Relaxed surfaces of Tl4In2Se5 (P21/c)

Miller indices refer to the conventional cell with roughly a = 19.3 Å, b = 8.0 Å, c = 7.9 Å, beta = 91.4°. A slab's termination, or an adsorbate's site, needn't be the most stable one. Unless it was free, the lattice is the bulk crystal's, which may come from another functional.

A (100) slab (8 In, 20 Se and 16 Tl atoms), relaxed in r2SCAN+rVV10:
44
Lattice="8.025 0 0 0 8.1172 0 0 0 31.7878" pbc="T T F"
Tl 3.263 0.827 7.199
Tl 7.275 3.231 7.199
Tl 3.753 4.482 7.625
Tl 7.766 7.694 7.625
Se 5.573 1.352 8.999
Se 1.56 2.706 8.999
Se 6.575 5.435 9.087
Se 2.562 6.74 9.087
In 0.205 4.195 10.676
In 4.218 7.981 10.676
Tl 0.24 0.201 10.884
Tl 4.252 3.857 10.884
Se 2.859 1.356 12.414
Se 6.871 2.702 12.414
Se 1.591 5.496 12.471
Se 5.603 6.68 12.471
In 0.207 4.079 14.168
Tl 4.214 4.089 14.206
Tl 0.201 8.087 14.206
In 4.219 8.097 14.168
Se 5.591 1.403 15.893
Se 1.579 2.655 15.893
Se 6.819 5.462 15.895
Se 2.807 6.714 15.895
Tl 0.172 0.03 17.581
In 4.179 0.02 17.62
In 0.166 4.038 17.62
Tl 4.184 4.028 17.581
Se 2.795 1.438 19.317
Se 6.807 2.621 19.317
Se 1.526 5.415 19.373
Se 5.539 6.761 19.373
Tl 4.146 4.26 20.904
Tl 0.133 7.916 20.904
In 4.18 0.136 21.112
In 0.168 3.922 21.112
Se 5.836 1.377 22.701
Se 1.823 2.682 22.701
Se 6.838 5.411 22.789
Se 2.825 6.765 22.789
Tl 0.632 0.423 24.163
Tl 4.645 3.635 24.163
Tl 1.123 4.886 24.589
Tl 5.135 7.29 24.589

A (11-1) slab (16 In, 40 Se and 32 Tl atoms), relaxed in r2SCAN+rVV10 with the first 40 atoms held:
88
Lattice="11.4144 0 0 -5.3798 20.262 0 0 0 28.4404" pbc="T T F"
In 2.915 6.939 11.931
In 8.663 6.95 11.97
Tl 5.122 17.309 12.022
Se 0.936 5.294 12.377
Se 4.861 5.265 12.406
Se -2.729 12.446 12.381
Tl 0.039 14.156 12.694
Tl 0.123 17.497 12.697
Tl 3.241 20.165 12.654
In 2.851 3.572 12.805
Se 10.714 1.939 13.05
In 8.726 3.617 12.965
Tl 6.022 14.229 12.957
Se -2.696 16.227 13.246
Se 6.711 1.983 13.333
Se 2.97 9.126 13.378
Tl 5.836 10.99 13.744
Tl 4.149 0.231 13.831
Tl 0.153 10.996 13.768
Se 2.979 12.89 14.107
Se 8.697 5.84 14.333
Tl -3.887 18.499 14.61
Tl 0.109 7.733 14.673
Tl 5.841 7.74 14.696
Se 8.707 9.603 15.062
Se 4.966 16.746 15.108
Se 2.958 2.502 15.194
Se 0.962 16.79 15.391
Tl 5.654 4.5 15.483
In 2.951 15.112 15.475
In -2.588 15.157 15.635
Tl 0.139 1.233 15.743
Tl 0.223 4.574 15.746
Tl 3.056 18.827 15.786
Se 6.815 13.465 16.035
Se 2.991 6.283 16.06
Se -0.674 13.435 16.063
Tl 6.555 1.421 16.418
In -2.652 11.791 16.51
In 3.013 11.78 16.47
Tl 5.711 13.125 7.695
Tl 0.248 13.161 7.694
Se 2.948 14.582 7.845
Se -2.722 11.461 8.592
Tl 0.175 9.467 8.674
Tl 1.77 16.941 9.164
Tl 5.78 6.514 9.493
Se 3.001 8.07 9.565
Se -0.779 15.24 9.699
Se 6.566 15.219 9.763
In -2.813 13.655 10.05
In 3.066 13.674 10.229
Tl -2.824 17.321 10.283
Tl 5.867 2.988 10.467
Se 1.096 11.857 10.545
Se 8.576 4.737 10.594
Se 5.015 11.959 10.6
Tl 0.577 0.451 10.765
In 8.609 10.308 10.906
In 3.129 10.237 11.011
Se 3.188 1.463 11.333
Se -0.83 8.65 11.43
Se 6.679 8.605 11.468
Se 2.758 15.717 11.814
Se 8.918 3.013 16.627
Se 1.093 10.079 17.01
Se 4.997 10.125 16.972
Se -2.925 17.266 17.108
In 8.548 8.493 17.429
In 3.068 8.421 17.535
Tl -0.315 18.278 17.675
Se 6.662 6.77 17.84
Se 3.101 13.993 17.847
Se -0.834 6.873 17.896
Tl 5.81 15.741 17.974
Tl 3.086 1.408 18.158
In 8.61 5.055 18.211
In 3.075 5.074 18.391
Se 1.042 3.489 18.741
Se 5.111 3.511 18.677
Se -2.739 10.66 18.875
Tl 5.897 12.216 18.947
Tl 9.906 1.788 19.276
Se 2.984 7.268 19.849
Tl 0.088 9.263 19.766
Se 8.728 4.147 20.595
Tl 0.015 5.569 20.746
Tl 5.965 5.604 20.745

A (011) slab (16 In, 40 Se and 32 Tl atoms), relaxed in r2SCAN+rVV10 with the first 24 atoms held:
88
Lattice="11.4144 0 0 0.2622 19.5194 0 0 0 25.9417" pbc="T T F"
Tl 8.698 18.475 11.496
Se 2.958 2.9 12.036
Se 8.697 6.346 12.15
Se 8.686 13.234 12.137
Tl 0.139 1.528 12.205
Se 2.97 9.768 12.159
Se 2.707 16.608 12.332
Tl 6.555 1.518 12.906
Tl 5.654 4.737 12.876
Tl 11.454 14.787 12.919
Tl 0.109 8.067 13.009
Tl 5.841 8.067 13.033
Tl 5.836 11.453 13.035
Tl 0.223 4.733 13.149
Tl 0.153 11.453 13.06
Tl 6.022 14.783 13.192
Tl 5.122 18.001 13.162
Se 8.969 2.911 13.737
Se 2.991 6.285 13.932
Se 8.707 9.751 13.909
Se 2.979 13.174 13.919
Tl 11.538 17.992 13.863
Se 8.718 16.619 14.033
Tl 2.979 1.044 14.573
Tl 11.409 17.532 7.406
Tl 5.895 4.868 7.605
Tl 11.472 8.03 7.629
Tl 5.696 11.396 7.668
Tl 11.386 14.248 7.74
Tl 0.868 1.386 7.87
Se 3.17 3.004 8.018
Tl 5.514 18.083 8.085
Se 8.683 6.377 8.194
Se 2.937 9.839 8.185
Se 8.565 13.284 8.206
Se 2.834 16.724 8.27
Tl 8.657 1.03 8.947
Se 10.727 2.959 9.761
Se 6.781 2.966 9.98
In 2.799 4.588 10.038
Tl 4.219 1.17 10.083
Se 4.864 6.27 10.101
Se 0.978 6.452 10.088
In 3.021 8.101 10.136
Se 10.618 9.745 10.1
Se 6.695 9.874 10.145
Se 4.905 13.216 10.144
Se 10.589 16.593 10.103
In 8.787 4.655 10.175
In 8.589 8.06 10.181
In 2.936 11.487 10.203
In 8.73 11.536 10.164
In 8.472 14.999 10.188
Se 1.029 13.271 10.254
In 3.037 15.039 10.262
Tl 1.829 18.512 10.412
Se 6.558 16.72 10.45
Se 5.123 2.792 15.495
Se 1.127 2.923 15.756
In 8.589 4.496 15.773
Se 10.652 6.207 15.821
Se 6.747 6.353 15.789
Tl 9.996 1.062 15.929
In 3.2 4.513 15.872
In 2.92 7.959 15.941
In 8.789 8.018 15.875
Se 4.964 9.635 15.864
Se 1.05 9.772 15.912
In 8.609 11.422 15.937
In 3.086 11.463 15.895
Se 10.685 13.031 15.864
Se 6.798 13.273 15.904
In 2.819 14.907 15.887
Se 4.831 16.628 15.899
In 8.913 14.94 16.073
Se 0.806 16.471 16.219
Tl 7.577 18.34 16.162
Tl 2.773 18.439 17.056
Se 8.771 2.926 17.801
Se 3.002 13.155 17.841
Tl 6.188 1.51 17.949
Se 3.098 6.194 17.85
Se 8.713 9.681 17.862
Se 8.576 16.492 18.041
Tl 0.184 4.561 18.258
Tl 5.931 8.016 18.345
Tl 0.239 11.605 18.397
Tl 5.901 14.983 18.396

A (010) slab (16 In, 40 Se and 32 Tl atoms), relaxed in r2SCAN+rVV10 with the first 56 atoms held:
88
Lattice="8.025 0 0 0.373 19.5176 0 0 0 33.696" pbc="T T F"
Tl 3.375 18.453 11.629
Se 5.834 2.92 12.033
Se 2.86 13.221 12.121
Se 5.58 16.631 12.134
Se 2.792 6.333 12.204
Se 5.593 9.762 12.164
Se 6.805 6.333 13.375
Se 1.581 9.762 13.415
Se 1.568 16.631 13.444
Se 1.822 2.92 13.546
Se 6.872 13.221 13.458
Tl 7.388 18.453 13.95
Tl 4.714 1.516 14.32
Tl 4.265 14.784 14.625
In 0.162 4.559 14.701
In 0.163 8.037 14.79
Tl 4.185 8.066 14.801
Tl 4.213 11.452 14.836
In 8.235 11.481 14.848
In 8.236 14.958 14.937
Tl 4.133 4.734 15.013
Tl 3.684 18.001 15.317
Tl 1.01 1.065 15.687
Se 6.576 16.597 16.091
Se 6.83 2.887 16.193
Se 1.525 6.297 16.18
Se 6.817 9.755 16.222
Se 1.593 13.185 16.263
Se 5.606 13.185 17.433
Se 2.818 2.887 17.503
Se 5.538 6.297 17.516
Se 2.805 9.755 17.474
Se 2.564 16.597 17.605
Tl 5.023 1.065 18.009
Tl 7.696 18.001 18.379
Tl 0.121 4.734 18.683
In 4.223 11.481 18.848
In 4.224 14.958 18.759
In 4.175 8.037 18.906
Tl 0.173 8.066 18.895
Tl 8.225 11.452 18.86
In 4.174 4.559 18.995
Tl 8.277 14.784 19.071
Tl 0.702 1.516 19.376
Tl 3.375 18.453 19.746
Se 5.834 2.92 20.15
Se 2.86 13.221 20.238
Se 2.792 6.333 20.321
Se 5.593 9.762 20.281
Se 5.58 16.631 20.252
Se 6.805 6.333 21.492
Se 1.581 9.762 21.532
Se 6.872 13.221 21.575
Se 1.568 16.631 21.562
Se 1.822 2.92 21.663
Tl 7.388 18.453 22.067
Tl 5.903 17.417 9.093
Se 5.492 6.173 9.378
Se 2.818 9.705 9.378
Se 5.651 13.172 9.36
Se 2.967 16.716 9.358
Se 2.632 2.797 9.535
Tl 4.777 1.06 10.038
In 4.243 7.985 10.73
In 4.196 11.448 10.684
In 4.237 14.886 10.682
In 4.071 4.511 10.818
Tl 8.027 4.858 10.774
Tl 0.384 8.234 10.884
Tl 8.064 11.708 10.917
Tl 0.417 15.251 10.955
Tl 0.664 1.34 11.327
Tl 4.677 1.34 22.369
Tl 4.429 15.251 22.741
Tl 4.397 8.234 22.812
Tl 4.051 11.708 22.779
In 8.084 4.511 22.878
Tl 4.015 4.858 22.922
In 0.23 7.985 22.966
In 8.208 11.448 23.012
In 8.249 14.886 23.014
Tl 0.765 1.06 23.658
Se 6.645 2.797 24.161
Se 1.48 6.173 24.318
Se 6.831 9.705 24.318
Se 1.639 13.172 24.336
Se 6.979 16.716 24.338
Tl 1.891 17.417 24.603
